Relaxed structures from a DFT study of the aqueous equilibrium [Ru(C2H3N3)(H2O)5]³⁺ + C2H3N3 ⇌ [Ru(C2H3N3)2(H2O)4]³⁺ + H2O; ligand, in any protonation state: 1,2,4-triazole

They can include metastable forms and fragments. Learned potentials proposed many of the starting structures.

A dissolved species (4 C, 14 H, 6 N, 4 O and 1 Ru atoms, charge +3, doublet), relaxed in B3LYP-D4 in a continuum of water:
29
pbc="F F F"
Ru 0.369 -0.258 -0.883
C 1.736 2.217 2.018
N 0.677 2.993 1.643
C 0.051 2.345 0.647
N 0.713 1.219 0.427
N 1.772 1.133 1.287
H 2.434 2.48 2.81
H -0.836 2.688 0.12
C -3.024 -1.3 1.072
N -2.16 -1.95 1.907
C -0.923 -1.734 1.433
N -1.036 -0.983 0.348
N -2.356 -0.707 0.117
H -4.104 -1.291 1.201
H 0.002 -2.112 1.864
O 1.782 0.549 -2.172
O 0.039 -1.838 -2.188
O -1.17 0.808 -1.822
O 1.894 -1.315 0.088
H 0.408 3.896 2.04
H -2.405 -2.498 2.734
H 2.679 0.173 -2.155
H 1.534 0.678 -3.104
H -0.544 -1.688 -2.953
H 0.811 -2.341 -2.501
H -1.24 0.642 -2.779
H -2.017 0.503 -1.422
H 2.311 -0.693 0.729
H 2.604 -1.617 -0.505

A dissolved species (4 C, 14 H, 6 N, 4 O and 1 Ru atoms, charge +3, doublet), relaxed in B3LYP-D4 in a continuum of water:
29
pbc="F F F"
Ru 0.492 -0.678 -0.586
C 1.485 1.085 2.924
N 1.676 2.186 2.139
C 1.397 1.82 0.878
N 1.051 0.541 0.902
N 1.103 0.075 2.186
H 1.634 1.072 4.002
H 1.448 2.459 0
C -3.074 1.215 -0.911
N -3.394 0.483 0.197
C -2.318 -0.261 0.497
N -1.382 0.01 -0.401
N -1.853 0.94 -1.288
H -3.751 1.918 -1.393
H -2.234 -0.957 1.328
O 0.319 -2.184 0.863
O -0.128 -1.974 -2.082
O 2.451 -1.324 -0.808
O 0.776 0.811 -2.033
H 1.98 3.112 2.447
H -4.282 0.494 0.703
H 0.46 -1.768 1.743
H -0.533 -2.653 0.902
H 0.057 -1.728 -3.006
H 0.077 -2.92 -1.982
H 2.683 -2.192 -0.431
H 2.858 -1.268 -1.69
H 1.108 0.474 -2.884
H -0.105 1.21 -2.215

A dissolved species (4 C, 14 H, 6 N, 4 O and 1 Ru atoms, charge +3, doublet), relaxed in B3LYP-D4 in a continuum of water:
29
pbc="F F F"
Ru 0.001 0 0
C 0.282 -3.468 2.18
N -0.416 -2.776 3.121
C -0.641 -1.547 2.613
N -0.099 -1.501 1.411
N 0.484 -2.707 1.133
H 0.612 -4.498 2.298
H -1.175 -0.742 3.112
C -0.285 3.466 -2.182
N 0.416 2.775 -3.122
C 0.643 1.547 -2.612
N 0.1 1.501 -1.411
N -0.487 2.706 -1.135
H -0.618 4.495 -2.301
H 1.18 0.743 -3.11
O 0.846 -1.451 -1.176
O -0.845 1.452 1.176
O 1.844 0.546 0.662
O -1.843 -0.546 -0.661
H -0.715 -3.116 4.037
H 0.714 3.115 -4.037
H 1.668 -1.224 -1.647
H 1.013 -2.246 -0.605
H -1.666 1.226 1.649
H -1.013 2.246 0.604
H 2.009 1.49 0.838
H 2.251 0.033 1.383
H -2.252 -0.03 -1.379
H -2.007 -1.49 -0.84

A dissolved species (4 C, 14 H, 6 N, 4 O and 1 Ru atoms, charge +3, doublet), relaxed in B3LYP-D4 in a continuum of water:
29
pbc="F F F"
Ru -0.297 -0.753 0.573
C 3.335 0.932 -0.046
N 2.785 1.994 0.612
C 1.526 1.65 0.926
N 1.325 0.421 0.476
N 2.459 -0.035 -0.136
H 4.354 0.913 -0.429
H 0.806 2.271 1.455
C -2.305 1.693 -1.957
N -1.592 1.033 -2.917
C -0.825 0.132 -2.283
N -1.07 0.242 -0.986
N -1.999 1.223 -0.776
H -3.017 2.489 -2.168
H -0.132 -0.562 -2.753
O -1.956 -2.003 0.61
O -1.326 0.603 1.793
O 0.744 -2.076 -0.673
O 0.497 -1.721 2.23
H 3.242 2.883 0.828
H -1.632 1.19 -3.926
H -2.68 -1.773 1.218
H -1.805 -2.962 0.684
H -1.921 0.18 2.437
H -1.895 1.147 1.2
H 1.661 -1.725 -0.756
H 0.824 -2.979 -0.316
H 0.974 -2.556 2.078
H -0.079 -1.85 3.003

A dissolved species (4 C, 14 H, 6 N, 4 O and 1 Ru atoms, charge +3, doublet), relaxed in B3LYP-D4 in a continuum of water:
29
pbc="F F F"
Ru 0 0 0
C 2.932 2.497 1.423
N 2.026 2.786 2.397
C 0.926 2.051 2.136
N 1.162 1.344 1.047
N 2.422 1.621 0.594
H 3.925 2.937 1.362
H 0.011 2.046 2.724
C -2.932 -2.498 -1.423
N -2.026 -2.786 -2.397
C -0.927 -2.049 -2.137
N -1.162 -1.344 -1.047
N -2.422 -1.622 -0.592
H -3.925 -2.938 -1.36
H -0.013 -2.044 -2.726
O 1.732 -0.35 -1.043
O 0.512 -1.446 1.337
O -1.732 0.35 1.043
O -0.513 1.446 -1.337
H 2.15 3.437 3.175
H -2.15 -3.436 -3.175
H 1.675 -0.381 -2.014
H 2.39 0.346 -0.784
H 1.457 -1.575 1.539
H 0.102 -2.325 1.252
H -2.389 -0.348 0.785
H -1.675 0.382 2.014
H -0.103 2.325 -1.253
H -1.457 1.575 -1.539

A dissolved species with 12 outer waters (4 C, 38 H, 6 N, 16 O and 1 Ru atoms, charge +3, doublet), relaxed in B3LYP-D4 in a continuum of water:
65
pbc="F F F"
Ru -0.126 -0.331 0.049
C 1.423 2.416 2.614
N 0.5 3.246 2.053
C -0.151 2.517 1.133
N 0.36 1.293 1.137
N 1.356 1.225 2.072
H 2.112 2.717 3.401
H -0.958 2.868 0.495
C -3.415 -1.402 2.28
N -2.487 -1.453 3.274
C -1.32 -1.102 2.712
N -1.531 -0.839 1.429
N -2.856 -1.029 1.155
H -4.468 -1.641 2.415
H -0.366 -1.04 3.23
O 1.359 0.128 -1.315
O -0.588 -2.008 -1.01
O -1.456 0.816 -1.102
O 1.326 -1.375 1.183
H 0.327 4.264 2.293
H -2.642 -1.719 4.279
H 2.045 -0.587 -1.368
H 1.005 0.363 -2.219
H -1.188 -2.026 -1.81
H 0.03 -2.792 -1.026
H -1.048 0.971 -1.996
H -2.345 0.387 -1.279
H 1.697 -0.706 1.801
H 2.073 -1.638 0.567
O 0.568 3.389 -4.506
H 1.515 3.598 -4.486
H 0.144 4.134 -4.051
O -0.031 0.976 -3.366
H 0.192 1.845 -3.782
H -0.37 0.388 -4.079
O -2.218 -2.133 -3.086
H -2.45 -3.039 -3.341
H -1.851 -1.703 -3.897
O -1.101 -0.794 -5.2
H -0.462 -1.297 -5.731
H -1.724 -0.418 -5.843
O 5.615 -2.388 -0.807
H 6.033 -2.152 0.037
H 6.088 -1.858 -1.469
O 1.097 -4.054 -0.882
H 0.901 -4.867 -1.372
H 0.948 -4.256 0.077
O 0.547 -4.019 1.781
H 0.798 -3.072 1.788
H 1.142 -4.444 2.418
O 0.018 5.845 2.632
H 0.032 6.047 3.58
H 0.681 6.455 2.222
O -2.813 -2.139 5.911
H -3.1 -3.057 6.047
H -3.47 -1.603 6.383
O 2.918 -1.984 -0.823
H 2.483 -2.84 -1.027
H 3.896 -2.132 -0.818
O 1.839 7.524 1.449
H 2.655 7.071 1.184
H 1.493 7.904 0.626
O -3.739 -0.477 -1.441
H -3.367 -1.155 -2.046
H -3.577 -0.82 -0.529
